Relaxed surfaces of Ti9O2N4 (P-3c1)

Miller indices refer to the conventional cell with roughly a = 5.2 Å, c = 14.5 Å. A slab's termination, or an adsorbate's site, needn't be the most stable one. Unless it was free, the lattice is the bulk crystal's, which may come from another functional.

A (11-23) slab (40 N, 20 O and 90 Ti atoms), relaxed in r2SCAN:
150
Lattice="8.9541 0 0 4.477 16.3657 0 0 0 26.0109" pbc="T T F"
O 8.93 4.23 7.521
N 5.924 15.137 7.584
N 7.403 9.646 7.702
O 4.44 0.811 8.25
N 2.96 6.243 8.247
N 10.425 11.696 8.226
O 4.456 11.873 8.319
N 7.442 0.95 8.354
Ti 5.942 2.23 8.434
Ti 8.822 2.508 8.356
N 5.963 6.384 8.352
Ti 4.403 7.676 8.386
Ti 7.374 7.869 8.38
Ti 11.826 13.144 8.42
Ti 9.036 13.226 8.443
Ti 5.849 13.428 8.412
Ti 3.007 2.318 8.479
Ti 10.555 7.769 8.464
Ti 7.478 4.971 8.606
Ti 8.993 10.334 8.642
Ti 5.943 10.455 8.596
Ti 4.477 15.917 8.583
Ti 1.494 4.861 8.667
Ti 4.471 4.943 8.678
Ti 2.961 10.353 8.677
Ti 7.428 15.755 8.664
Ti 10.436 15.819 8.684
N 1.48 2.921 9.533
N 7.462 13.84 9.519
O 4.481 3.06 9.626
O 8.957 8.401 9.568
N 2.997 8.518 9.647
N 10.436 13.984 9.634
Ti 1.488 1.112 10.525
Ti 7.451 1.111 10.541
Ti 2.996 6.538 10.543
Ti 7.418 12.044 10.547
Ti 10.484 12.015 10.548
Ti 4.485 1.078 10.558
Ti 8.933 6.538 10.556
Ti 6.037 6.562 10.552
N 5.994 10.483 10.625
Ti 4.511 12.013 10.58
N 7.46 5.036 10.654
O 8.938 10.616 10.744
O 4.468 15.964 10.654
N 1.485 5.18 10.767
N 7.439 16.092 10.776
Ti 6.003 3.625 10.947
Ti 2.931 3.655 10.926
Ti 8.991 3.667 10.889
Ti 4.512 9.097 10.882
Ti 10.433 9.089 10.939
Ti 6.012 14.543 10.92
Ti 11.953 14.509 10.924
Ti 8.902 14.556 10.897
Ti 7.493 9.087 10.973
N 5.979 1.681 11.824
O 4.497 7.159 11.835
N 11.95 12.594 11.827
O 8.947 1.835 11.905
N 7.472 7.305 11.933
N 5.972 12.756 11.922
Ti 1.545 5.337 12.823
Ti 4.428 5.331 12.848
Ti 7.468 5.365 12.754
Ti 5.995 10.844 12.753
Ti 11.888 10.816 12.85
Ti 4.474 16.271 12.783
Ti 7.475 16.273 12.817
Ti 10.418 16.269 12.827
Ti 8.999 10.805 12.851
N 2.99 3.809 12.982
N 5.964 3.983 13.029
N 10.465 9.258 12.989
O 4.473 9.418 13.022
O 8.958 14.74 12.989
N 11.92 14.9 13.022
Ti 4.526 2.462 13.163
Ti 7.409 2.455 13.188
Ti 3.013 7.89 13.184
Ti 5.956 7.885 13.194
Ti 8.957 7.887 13.228
Ti 10.498 13.342 13.161
Ti 4.432 13.353 13.16
Ti 1.486 2.427 13.257
Ti 7.436 13.315 13.258
N 1.482 0.488 14.078
O 8.961 5.957 14.106
N 7.46 11.402 14.089
O 4.457 0.633 14.176
N 2.975 6.112 14.187
N 10.435 11.564 14.184
Ti 5.938 15.071 15.038
Ti 6.023 4.138 15.085
Ti 8.917 4.125 15.122
Ti 2.951 4.168 15.064
Ti 4.529 9.602 15.114
Ti 7.419 9.615 15.091
Ti 10.432 9.649 15.087
Ti 8.919 15.062 15.129
Ti 11.952 15.069 15.072
N 7.469 2.612 15.244
N 5.992 8.066 15.235
O 4.493 13.542 15.267
N 1.494 2.757 15.357
O 8.963 8.194 15.357
Ti 8.92 12.145 15.431
N 7.437 13.676 15.386
Ti 2.917 1.23 15.459
Ti 5.958 1.255 15.468
Ti 8.975 1.255 15.455
Ti 4.469 6.714 15.453
Ti 7.466 6.68 15.486
Ti 10.458 6.682 15.47
Ti 6.014 12.114 15.464
Ti 11.901 12.143 15.463
O 4.473 4.733 16.385
N 2.995 10.174 16.377
N 10.434 15.64 16.364
O 4.474 15.758 16.443
N 7.474 4.872 16.478
N 5.969 10.318 16.492
Ti 4.483 2.85 17.333
Ti 7.46 2.931 17.344
Ti 2.995 8.34 17.327
Ti 6.003 8.403 17.347
Ti 10.47 13.806 17.334
Ti 1.476 2.822 17.405
Ti 8.954 8.241 17.428
Ti 7.488 13.703 17.415
Ti 4.438 13.824 17.369
Ti 7.353 0.023 17.547
Ti 5.948 5.474 17.532
Ti 4.551 0.116 17.625
Ti 3.012 5.563 17.577
Ti 7.583 10.731 17.599
Ti 4.395 10.932 17.568
Ti 10.559 11.015 17.591
Ti 6.057 16.289 17.631
N 2.991 1.409 17.659
Ti 9.086 5.285 17.655
N 10.466 6.843 17.657
O 8.975 12.286 17.692
N 5.994 1.549 17.764
O 4.514 6.982 17.761
N 11.96 12.462 17.785
N 6.028 14.512 18.309
N 7.507 9.022 18.427
O 8.978 3.562 18.49

A (01-14) slab (32 N, 16 O and 72 Ti atoms), relaxed in r2SCAN:
120
Lattice="5.1696 0 0 0 22.9871 0 0 0 25.9277" pbc="T T F"
Ti 3.576 14.359 7.538
Ti 1.58 2.834 7.558
Ti 3.493 6.667 7.574
N 5.121 2.055 8.248
N 0.045 13.616 8.221
O 5.142 5.962 8.257
Ti 0.666 8.031 8.388
N 5.072 9.847 8.384
Ti 0.73 15.611 8.432
O 5.14 17.479 8.353
N 0.158 21.188 8.371
Ti 0.83 0.152 8.499
Ti 4.372 4.006 8.471
Ti 4.344 11.715 8.497
Ti 4.466 19.379 8.453
N 2.625 18.765 8.996
N 2.572 3.37 9.131
N 2.505 7.277 9.064
O 2.568 11.079 9.121
N 2.564 14.951 9.069
O 2.615 22.512 9.14
Ti 3.4 1.419 9.238
Ti 1.733 5.284 9.201
Ti 3.383 9.146 9.198
Ti 1.758 12.986 9.216
Ti 3.427 16.864 9.216
Ti 1.807 20.579 9.311
Ti 0.875 10.303 10.128
Ti 0.962 17.991 10.135
Ti 4.334 21.738 10.118
Ti 0.931 2.574 10.202
Ti 4.218 6.466 10.189
Ti 4.229 14.136 10.169
Ti 3.416 3.74 11.047
Ti 1.699 7.562 11.02
Ti 1.745 15.268 11.013
Ti 3.504 19.068 11.042
N 2.548 5.632 11.133
Ti 3.465 11.444 11.082
N 2.552 13.311 11.147
N 2.61 17.16 11.129
Ti 1.707 22.903 11.099
N 2.62 1.773 11.18
O 2.577 9.493 11.15
O 2.614 20.982 11.188
N 5.158 6.907 11.948
N 0.006 10.732 11.948
N 0.024 18.397 11.935
O 5.164 3.045 11.986
Ti 0.829 4.972 12.041
Ti 0.832 12.609 12.023
O 0.002 14.572 11.956
Ti 4.329 16.485 12.031
N 5.165 22.208 11.958
Ti 4.338 1.083 12.051
Ti 4.328 8.795 12.068
Ti 0.85 20.279 12.075
Ti 3.486 6.086 12.933
Ti 1.678 17.589 12.914
Ti 1.731 2.244 12.977
Ti 1.683 9.925 12.994
Ti 3.439 13.768 12.95
Ti 3.491 21.409 13.013
Ti 4.338 3.403 13.905
Ti 0.842 7.217 13.86
Ti 4.341 11.039 13.887
O 0.005 12.966 13.942
Ti 0.832 14.929 13.877
Ti 4.32 18.719 13.852
Ti 0.841 22.514 13.897
O 5.168 1.439 13.972
N 5.164 5.28 13.98
N 0.012 9.104 13.98
N 0.005 16.79 13.969
N 5.146 20.601 13.993
N 2.55 14.239 14.748
O 2.556 18.017 14.74
N 2.618 2.7 14.781
Ti 1.705 4.567 14.846
O 2.593 6.519 14.777
N 2.622 10.379 14.794
Ti 3.463 16.096 14.829
N 2.559 21.839 14.799
Ti 3.424 0.743 14.915
Ti 3.471 8.449 14.908
Ti 1.753 12.272 14.881
Ti 1.666 19.931 14.885
Ti 0.951 9.545 15.739
Ti 4.238 13.438 15.726
Ti 0.941 1.875 15.759
Ti 4.295 5.709 15.8
Ti 0.835 17.261 15.81
Ti 4.207 21.007 15.793
Ti 3.363 18.419 16.617
Ti 3.412 3.025 16.711
Ti 1.787 6.866 16.73
Ti 3.436 10.727 16.727
Ti 1.77 14.592 16.689
Ti 1.743 22.135 16.712
O 2.601 4.932 16.807
N 2.598 12.641 16.797
O 2.555 16.487 16.787
N 2.606 1.061 16.859
N 2.665 8.735 16.864
N 2.544 20.234 16.931
Ti 0.826 4.296 17.43
Ti 4.34 15.86 17.429
Ti 4.44 0.4 17.495
N 0.097 6.165 17.543
Ti 4.504 7.98 17.54
Ti 0.797 12.005 17.457
Ti 0.704 19.62 17.475
N 5.012 17.81 17.556
O 0.029 21.519 17.575
N 5.124 2.396 17.707
O 0.028 10.049 17.671
N 0.049 13.956 17.679
Ti 1.593 1.653 18.389
Ti 1.677 9.344 18.353
Ti 3.59 13.178 18.37

A (10-14) slab (32 N, 16 O and 72 Ti atoms), relaxed in r2SCAN:
120
Lattice="5.1696 0 0 0 22.9871 0 0 0 25.1075" pbc="T T F"
O 0.141 1.529 7.316
O 5.029 13.022 7.316
Ti 0.9 7.545 7.536
N 0.198 9.352 7.509
Ti 4.27 19.038 7.536
N 4.972 20.846 7.509
Ti 4.254 3.268 7.602
Ti 4.406 11.108 7.59
Ti 0.916 14.762 7.602
Ti 0.764 22.601 7.59
N 2.541 4.05 8.096
N 2.629 15.543 8.096
N 2.549 0.346 8.315
N 2.621 11.839 8.315
Ti 1.75 2.171 8.419
Ti 3.441 5.912 8.427
Ti 3.419 13.665 8.419
Ti 1.728 17.406 8.427
Ti 1.778 10.03 8.509
Ti 3.392 21.524 8.509
N 5.143 6.798 9.074
N 0.026 18.292 9.074
Ti 4.302 1.041 9.23
Ti 0.927 4.889 9.156
Ti 0.868 12.535 9.23
Ti 4.242 16.383 9.156
Ti 4.356 8.739 9.307
Ti 0.814 20.232 9.307
O 0.005 3.01 9.351
O 5.164 14.503 9.351
Ti 3.394 3.729 10.215
N 2.599 5.678 10.227
Ti 1.694 7.565 10.154
O 2.634 9.435 10.219
Ti 1.776 15.222 10.215
N 2.571 17.171 10.227
Ti 3.476 19.059 10.154
O 2.535 20.928 10.219
Ti 3.501 11.395 10.256
Ti 1.669 22.888 10.256
N 5.132 0.627 11.092
Ti 4.367 6.441 11.051
N 0.037 12.12 11.092
Ti 0.802 17.934 11.051
Ti 0.826 2.559 11.195
N 0.041 8.391 11.213
Ti 0.901 10.278 11.176
Ti 4.344 14.052 11.195
N 5.128 19.884 11.213
Ti 4.268 21.772 11.176
N 2.576 3.293 12.001
N 2.593 14.787 12.001
Ti 3.483 1.44 12.114
Ti 1.79 5.239 12.057
Ti 3.48 9.105 12.089
Ti 1.686 12.934 12.114
Ti 3.38 16.733 12.057
Ti 1.689 20.598 12.089
O 2.605 11.063 12.182
O 2.565 22.557 12.182
O 0.02 5.978 12.926
O 5.15 17.472 12.926
Ti 4.271 4.108 12.993
Ti 0.896 7.936 13.019
Ti 0.898 15.601 12.993
Ti 4.274 19.43 13.019
Ti 0.795 0.309 13.05
N 0.008 2.254 13.106
Ti 4.375 11.802 13.05
N 5.161 13.748 13.106
Ti 1.759 2.989 13.913
Ti 3.486 6.763 13.931
N 2.626 8.651 13.895
Ti 3.41 14.483 13.913
Ti 1.684 18.257 13.931
N 2.544 20.144 13.895
N 2.622 4.921 14.015
N 2.548 16.415 14.015
Ti 1.782 10.601 14.056
Ti 3.387 22.094 14.056
Ti 4.361 1.819 14.893
Ti 0.916 5.647 14.852
O 0.05 7.607 14.888
N 0.014 11.364 14.88
Ti 0.809 13.313 14.893
Ti 4.254 17.14 14.852
O 5.12 19.1 14.888
N 5.156 22.857 14.88
Ti 4.278 9.476 14.954
Ti 0.891 20.97 14.954
O 2.58 2.538 15.757
Ti 1.771 8.303 15.8
O 2.59 14.032 15.757
Ti 3.398 19.796 15.8
Ti 3.452 4.507 15.877
Ti 1.717 16 15.877
Ti 1.658 0.658 15.952
N 2.558 10.243 16.034
Ti 3.512 12.152 15.952
N 2.611 21.737 16.034
Ti 4.362 7.011 16.599
Ti 0.807 18.505 16.599
Ti 0.835 3.377 16.688
Ti 0.856 11.129 16.681
Ti 4.335 14.87 16.688
Ti 4.313 22.623 16.681
N 0.036 5.202 16.793
N 5.133 16.696 16.793
N 0.044 1.498 17.012
N 5.125 12.992 17.012
Ti 3.501 2.28 17.506
Ti 1.821 5.934 17.518
Ti 1.669 13.773 17.506
Ti 3.349 17.427 17.518
N 2.783 7.689 17.598
Ti 3.485 9.497 17.571
N 2.387 19.183 17.598
Ti 1.685 20.99 17.571
O 2.444 4.019 17.791
O 2.726 15.513 17.791

A (10-10) slab (24 N, 12 O and 54 Ti atoms), relaxed in r2SCAN with the first 30 atoms held:
90
Lattice="5.1696 0 0 0 14.412 0 0 0 26.6874" pbc="T T F"
Ti 3.499 1.189 11.847
N 0 2.502 11.836
Ti 1.728 3.603 11.827
N 0 7.113 11.836
Ti 1.67 8.395 11.847
N 0 9.708 11.836
Ti 3.441 10.809 11.827
N 0 14.319 11.836
Ti 3.43 6.017 11.887
Ti 1.74 13.223 11.887
N 2.585 0.093 13.328
Ti 0.845 1.189 13.277
Ti 4.313 3.603 13.337
N 2.585 4.704 13.328
Ti 0.914 6.017 13.317
N 2.585 7.299 13.328
Ti 4.325 8.395 13.277
Ti 0.857 10.809 13.337
N 2.585 11.91 13.328
Ti 4.255 13.223 13.317
O 0 2.328 14.82
Ti 1.713 3.603 14.82
O 0 4.878 14.82
Ti 3.41 6.017 14.78
O 0 9.534 14.82
Ti 3.456 10.809 14.82
O 0 12.084 14.82
Ti 1.759 13.223 14.78
Ti 3.41 1.189 14.86
Ti 1.759 8.395 14.86
Ti 1.147 1.126 7.405
N 2.355 2.65 7.379
Ti 4.062 3.545 7.404
Ti 4.023 8.332 7.405
N 2.814 9.856 7.379
Ti 1.108 10.751 7.404
Ti 0.974 6.088 7.541
N 2.59 7.081 7.476
Ti 4.195 13.294 7.541
N 2.579 14.287 7.476
N 0.006 4.669 8.72
N 5.164 11.875 8.72
N 0.021 0.089 8.8
Ti 3.496 1.284 8.768
N 5.148 7.295 8.8
Ti 1.674 8.49 8.768
Ti 1.71 3.613 8.939
Ti 3.487 5.954 8.855
Ti 3.459 10.819 8.939
Ti 1.682 13.16 8.855
Ti 4.312 3.605 10.309
Ti 0.804 6.017 10.324
Ti 0.857 10.811 10.309
Ti 4.365 13.223 10.324
Ti 0.816 1.176 10.371
O 2.583 2.334 10.365
O 2.587 4.878 10.371
Ti 4.353 8.382 10.371
O 2.587 9.54 10.365
O 2.583 12.084 10.371
Ti 0.91 1.18 16.334
N 2.58 2.495 16.281
Ti 4.314 3.61 16.316
N 2.575 7.105 16.293
Ti 4.26 8.386 16.334
N 2.589 9.701 16.281
Ti 0.855 10.816 16.316
N 2.595 14.311 16.293
Ti 0.824 6.014 16.356
Ti 4.346 13.22 16.356
Ti 3.424 1.185 17.729
Ti 1.745 8.391 17.729
Ti 1.727 3.564 17.818
N 5.142 4.704 17.834
Ti 3.456 6.056 17.794
Ti 3.443 10.77 17.818
N 0.027 11.91 17.834
Ti 1.714 13.262 17.794
N 5.158 0.112 17.917
N 0.011 7.318 17.917
Ti 0.973 5.917 19.105
Ti 4.197 13.123 19.105
Ti 1.015 1.284 19.168
Ti 4.082 3.645 19.157
Ti 4.155 8.49 19.168
Ti 1.087 10.851 19.157
O 2.648 2.28 19.264
O 2.577 4.902 19.257
O 2.522 9.486 19.264
O 2.593 12.108 19.257

A (11-23) slab (40 N, 20 O and 90 Ti atoms), relaxed in r2SCAN:
150
Lattice="8.9541 0 0 4.477 16.3657 0 0 0 26.1763" pbc="T T F"
N 2.882 2.206 7.602
O 8.963 8.264 7.59
N 10.361 13.832 7.711
N 7.451 5.065 8.326
N 5.984 10.473 8.314
O 4.422 15.95 8.305
Ti 1.581 1.035 8.372
Ti 4.33 1.15 8.378
Ti 8.885 6.536 8.375
O 8.979 10.748 8.431
Ti 10.459 12.105 8.412
Ti 7.484 1.108 8.515
N 1.473 5.195 8.461
Ti 7.38 11.934 8.523
Ti 4.562 11.984 8.522
N 7.432 15.981 8.478
Ti 6.03 6.541 8.555
Ti 2.894 6.623 8.551
Ti 2.885 3.687 8.729
Ti 7.485 9.086 8.682
Ti 10.357 9.081 8.722
Ti 11.91 14.524 8.741
Ti 8.927 14.632 8.712
Ti 6.098 3.669 8.836
Ti 8.938 3.771 8.821
Ti 4.599 9.108 8.779
Ti 5.941 14.58 8.768
N 5.957 1.691 9.564
O 8.991 1.835 9.642
N 11.958 12.596 9.613
O 4.5 7.169 9.661
N 7.49 7.302 9.739
N 5.951 12.748 9.725
Ti 7.487 5.332 10.617
Ti 6.009 10.779 10.629
Ti 8.985 10.804 10.637
Ti 4.494 16.244 10.586
Ti 7.465 16.26 10.61
Ti 10.438 16.265 10.569
Ti 1.575 5.342 10.66
Ti 4.46 5.323 10.681
N 10.464 9.263 10.745
Ti 11.893 10.797 10.651
O 8.939 14.717 10.74
N 3.001 3.811 10.77
O 4.461 9.381 10.85
N 11.921 14.877 10.826
Ti 4.528 2.438 10.925
N 5.976 3.952 10.87
Ti 1.506 2.412 11.026
Ti 7.423 2.416 11.008
Ti 2.998 7.862 10.991
Ti 5.982 7.872 11.026
Ti 8.974 7.879 11.017
Ti 4.419 13.328 10.979
Ti 7.455 13.275 11.022
Ti 10.5 13.3 11.012
N 1.497 0.466 11.875
O 8.976 5.944 11.929
N 7.47 11.37 11.913
O 4.478 0.616 11.963
N 10.45 11.534 11.999
N 2.995 6.084 12.052
Ti 10.454 9.627 12.847
Ti 8.955 15.047 12.843
Ti 2.999 4.126 12.854
Ti 6.028 4.115 12.916
Ti 8.911 4.109 12.947
Ti 4.522 9.586 12.939
Ti 7.406 9.592 12.929
Ti 11.942 15.041 12.873
Ti 5.951 15.057 12.887
N 7.465 2.586 13.058
N 1.489 2.757 13.118
N 5.976 8.025 13.07
O 8.95 8.193 13.124
O 4.481 13.515 13.052
N 7.455 13.683 13.106
Ti 8.997 1.235 13.229
Ti 6.025 12.117 13.247
Ti 8.909 12.123 13.237
Ti 2.926 1.228 13.261
Ti 5.955 1.217 13.322
Ti 4.476 6.661 13.333
Ti 7.48 6.652 13.289
Ti 10.443 6.667 13.303
Ti 11.931 12.082 13.329
N 10.436 15.625 14.125
O 4.476 4.727 14.213
N 2.981 10.175 14.177
O 4.455 15.764 14.248
N 7.457 4.877 14.301
N 5.962 10.339 14.263
Ti 1.531 2.927 15.168
Ti 7.448 2.931 15.15
Ti 2.931 8.409 15.165
Ti 5.976 8.434 15.155
Ti 9.012 8.381 15.197
Ti 4.457 13.83 15.16
Ti 7.449 13.836 15.15
Ti 10.433 13.847 15.185
N 2.978 1.391 15.306
Ti 4.426 2.905 15.252
O 8.97 12.328 15.327
N 5.953 1.532 15.407
N 10.464 6.832 15.35
O 4.492 6.992 15.436
N 11.921 12.446 15.432
Ti 4.494 0.021 15.495
Ti 7.379 0.001 15.516
Ti 4.446 10.904 15.539
Ti 7.422 10.929 15.548
Ti 10.492 10.912 15.525
Ti 1.467 0.011 15.559
Ti 2.993 5.444 15.607
Ti 5.966 5.449 15.566
Ti 8.937 5.464 15.59
N 5.941 14.407 16.438
O 8.917 3.508 16.534
N 7.48 8.961 16.451
O 8.931 14.54 16.516
N 2.997 3.652 16.613
N 10.427 9.112 16.563
Ti 2.856 1.674 17.341
Ti 8.97 1.572 17.355
Ti 6.069 1.656 17.447
Ti 7.491 7.129 17.408
Ti 10.475 7.184 17.436
Ti 8.832 12.601 17.397
Ti 4.504 7.077 17.464
Ti 5.947 12.623 17.494
Ti 12.028 12.628 17.454
Ti 10.537 15.086 17.625
Ti 7.401 15.167 17.621
N 7.481 0.148 17.716
Ti 1.47 4.235 17.661
N 6 5.728 17.698
Ti 8.869 9.725 17.654
Ti 6.051 9.775 17.654
O 4.452 10.961 17.745
Ti 4.624 4.193 17.799
Ti 7.373 4.308 17.805
Ti 2.972 9.603 17.764
Ti 4.546 15.173 17.801
N 1.503 0.278 17.85
O 9.009 5.759 17.871
N 7.447 11.236 17.862
N 3.07 7.877 18.465
N 6.072 3.137 18.574
O 4.468 13.445 18.587

A (11-23) slab (40 N, 20 O and 90 Ti atoms), relaxed in r2SCAN:
150
Lattice="8.9541 0 0 4.477 16.3657 0 0 0 26.1695" pbc="T T F"
O 8.91 1.789 7.611
N 12.207 12.35 7.664
N 7.396 7.199 7.772
N 2.965 3.796 8.334
N 10.398 9.232 8.299
O 8.975 14.732 8.318
Ti 8.926 0.06 8.384
N 5.968 3.94 8.435
O 4.458 9.401 8.377
Ti 11.837 10.688 8.418
Ti 4.406 5.226 8.476
Ti 7.38 5.427 8.455
Ti 8.994 10.775 8.494
Ti 5.894 10.912 8.487
N 11.989 14.978 8.487
Ti 7.474 16.217 8.536
Ti 10.445 16.155 8.546
Ti 1.597 5.318 8.552
Ti 10.575 13.296 8.62
Ti 4.425 13.438 8.643
Ti 7.473 2.535 8.702
Ti 8.99 7.873 8.725
Ti 5.957 8.004 8.705
Ti 1.505 2.421 8.755
Ti 4.48 2.495 8.771
Ti 2.954 7.895 8.761
Ti 7.575 13.326 8.803
N 1.493 0.465 9.619
N 7.47 11.386 9.587
O 4.477 0.61 9.7
O 8.953 5.949 9.655
N 2.995 6.07 9.735
N 10.463 11.518 9.694
Ti 2.997 4.09 10.627
Ti 6.033 4.117 10.639
Ti 8.932 4.092 10.642
Ti 4.535 9.582 10.634
Ti 7.42 9.591 10.626
Ti 10.488 9.571 10.602
Ti 5.975 15.029 10.63
Ti 8.986 14.987 10.614
Ti 11.919 15.039 10.625
N 7.46 2.59 10.738
N 5.985 8.029 10.725
O 4.486 13.527 10.732
O 8.945 8.171 10.824
N 7.452 13.633 10.847
N 1.487 2.729 10.851
Ti 6.008 12.097 10.935
Ti 2.928 1.195 11.005
Ti 5.999 1.183 11.031
Ti 8.993 1.218 10.968
Ti 4.502 6.646 10.976
Ti 10.431 6.639 11.029
Ti 8.935 12.101 10.963
Ti 11.933 12.073 11.046
Ti 7.493 6.637 11.059
O 4.496 4.715 11.925
N 2.993 10.154 11.891
N 10.452 15.597 11.909
N 7.469 4.86 12.018
N 5.979 10.317 12
O 4.471 15.754 11.982
Ti 7.464 2.92 12.836
Ti 5.996 8.397 12.837
Ti 1.542 2.885 12.905
Ti 4.424 2.882 12.929
Ti 2.945 8.381 12.921
Ti 8.991 8.357 12.94
Ti 4.475 13.816 12.853
Ti 7.48 13.821 12.875
Ti 10.418 13.815 12.905
N 2.99 1.357 13.057
N 5.964 1.537 13.112
N 10.464 6.815 13.056
O 4.479 6.983 13.107
O 8.952 12.277 13.062
N 11.921 12.444 13.114
Ti 4.53 0.011 13.24
Ti 4.44 10.902 13.229
Ti 10.486 10.878 13.249
Ti 7.412 0.009 13.265
Ti 3.013 5.444 13.265
Ti 5.951 5.438 13.295
Ti 8.956 5.444 13.316
Ti 7.435 10.862 13.332
Ti 5.968 16.34 13.334
O 8.96 3.505 14.187
N 7.452 8.943 14.17
N 5.962 14.4 14.151
O 8.935 14.544 14.244
N 2.979 3.662 14.261
N 10.438 9.105 14.279
Ti 2.955 1.711 15.138
Ti 10.452 7.187 15.124
Ti 5.938 12.623 15.11
Ti 11.954 12.62 15.141
Ti 6.026 1.699 15.164
Ti 8.915 1.676 15.202
Ti 4.497 7.159 15.206
Ti 7.423 7.162 15.235
Ti 8.929 12.613 15.194
N 7.467 0.165 15.319
N 5.979 5.627 15.322
O 4.486 11.088 15.345
N 1.494 0.303 15.432
O 8.945 5.733 15.438
N 7.446 11.23 15.444
Ti 1.513 4.22 15.545
Ti 7.456 4.23 15.539
Ti 6.011 9.668 15.543
Ti 8.896 9.677 15.536
Ti 7.398 15.143 15.53
Ti 4.499 15.167 15.527
Ti 10.434 15.17 15.543
Ti 4.445 4.273 15.555
Ti 2.943 9.689 15.568
N 10.436 13.19 16.434
O 4.478 2.283 16.47
N 2.968 7.741 16.475
O 4.479 13.31 16.514
N 7.461 2.428 16.55
N 5.961 7.874 16.582
Ti 4.474 0.399 17.398
Ti 7.449 0.473 17.414
Ti 5.856 5.933 17.366
Ti 4.442 11.386 17.444
Ti 10.477 11.365 17.409
Ti 1.481 0.358 17.467
Ti 9.006 5.821 17.527
Ti 2.856 5.963 17.55
Ti 7.474 11.255 17.464
Ti 5.957 3.043 17.633
Ti 2.987 3.104 17.624
Ti 11.834 13.942 17.618
N 1.442 4.282 17.683
Ti 7.537 8.348 17.682
Ti 4.437 8.484 17.675
Ti 6.051 13.832 17.714
Ti 9.026 14.033 17.694
N 7.463 15.319 17.735
Ti 8.982 2.833 17.785
Ti 10.549 8.572 17.752
O 8.973 9.858 17.792
N 10.466 15.464 17.835
O 4.456 4.527 17.852
N 3.033 10.027 17.87
N 6.035 12.06 18.398
N 10.178 6.909 18.505
O 8.998 1.105 18.558

A (01-14) slab (32 N, 16 O and 72 Ti atoms), relaxed in r2SCAN with the first 42 atoms held:
120
Lattice="5.1696 0 0 0 22.9871 0 0 0 25.0436" pbc="T T F"
N 0 6.219 11.049
N 0 17.713 11.049
Ti 4.325 0.457 11.15
N 0 2.384 11.055
Ti 4.313 8.079 11.133
O 0 10.034 11.07
Ti 0.845 11.951 11.15
N 0 13.877 11.055
Ti 0.857 19.572 11.133
O 0 21.528 11.07
Ti 0.825 4.264 11.162
Ti 4.344 15.758 11.162
Ti 1.67 1.571 12.046
Ti 3.499 13.065 12.046
Ti 3.499 5.405 12.08
Ti 1.713 9.235 12.063
Ti 1.67 16.898 12.08
Ti 3.456 20.728 12.063
Ti 4.344 2.711 12.964
Ti 0.845 6.518 12.976
Ti 4.313 10.39 12.993
Ti 0.825 14.205 12.964
Ti 4.325 18.012 12.976
Ti 0.857 21.884 12.993
N 0 0.756 13.077
N 0 4.592 13.071
O 0 8.435 13.056
N 0 12.25 13.077
N 0 16.086 13.071
O 0 19.929 13.056
Ti 3.441 0.073 13.94
O 2.585 2.028 13.876
N 2.585 5.871 13.862
N 2.585 9.707 13.856
Ti 1.728 11.567 13.94
O 2.585 13.522 13.876
N 2.585 17.365 13.862
N 2.585 21.201 13.856
Ti 1.74 3.945 13.957
Ti 3.41 7.752 13.969
Ti 3.43 15.439 13.957
Ti 1.759 19.246 13.969
O 5.051 1.319 7.432
O 0.118 12.812 7.432
N 0.088 5.146 7.47
N 5.03 8.988 7.462
N 5.081 16.639 7.47
N 0.14 20.482 7.462
Ti 4.429 3.311 7.561
Ti 0.716 7.167 7.594
Ti 4.425 10.934 7.579
Ti 0.74 14.805 7.561
Ti 4.453 18.66 7.594
Ti 0.745 22.427 7.579
N 2.581 2.729 8.113
N 2.588 14.223 8.113
O 2.557 6.539 8.164
N 2.613 10.405 8.152
O 2.612 18.032 8.164
N 2.557 21.899 8.152
Ti 3.373 0.804 8.402
Ti 1.754 4.589 8.379
Ti 3.379 8.458 8.4
Ti 1.796 12.298 8.402
Ti 3.416 16.082 8.379
Ti 1.79 19.952 8.4
Ti 0.916 1.935 9.234
Ti 4.3 5.745 9.209
Ti 0.934 9.594 9.183
Ti 4.254 13.428 9.234
Ti 0.869 17.239 9.209
Ti 4.235 21.087 9.183
Ti 3.474 3.046 10.141
Ti 1.695 14.539 10.141
Ti 1.686 6.911 10.152
Ti 3.46 10.73 10.154
Ti 3.484 18.405 10.152
Ti 1.71 22.223 10.154
N 2.581 1.132 10.261
O 2.59 4.981 10.254
N 2.575 8.798 10.279
N 2.588 12.625 10.261
O 2.58 16.474 10.254
N 2.594 20.292 10.279
Ti 0.897 1.18 14.84
Ti 4.243 5.037 14.829
Ti 0.934 8.86 14.844
Ti 4.272 12.674 14.84
Ti 0.927 16.53 14.829
Ti 4.236 20.353 14.844
Ti 1.771 6.185 15.823
Ti 3.418 9.998 15.836
Ti 3.399 17.678 15.823
Ti 1.751 21.491 15.836
O 2.618 0.401 15.866
Ti 3.438 2.366 15.875
N 2.567 4.221 15.881
N 2.597 8.064 15.901
O 2.552 11.895 15.866
Ti 1.732 13.86 15.875
N 2.603 15.714 15.881
N 2.573 19.558 15.901
Ti 0.774 3.552 16.594
Ti 4.398 7.412 16.563
Ti 0.741 11.211 16.571
Ti 4.396 15.046 16.594
Ti 0.772 18.906 16.563
Ti 4.429 22.705 16.571
N 5.131 1.654 16.815
O 5.164 5.474 16.781
N 5.137 9.312 16.791
N 0.039 13.147 16.815
O 0.005 16.967 16.781
N 0.032 20.805 16.791
Ti 1.622 0.979 17.464
Ti 3.496 4.76 17.47
Ti 1.628 8.626 17.489
Ti 3.547 12.472 17.464
Ti 1.674 16.253 17.47
Ti 3.541 20.119 17.489
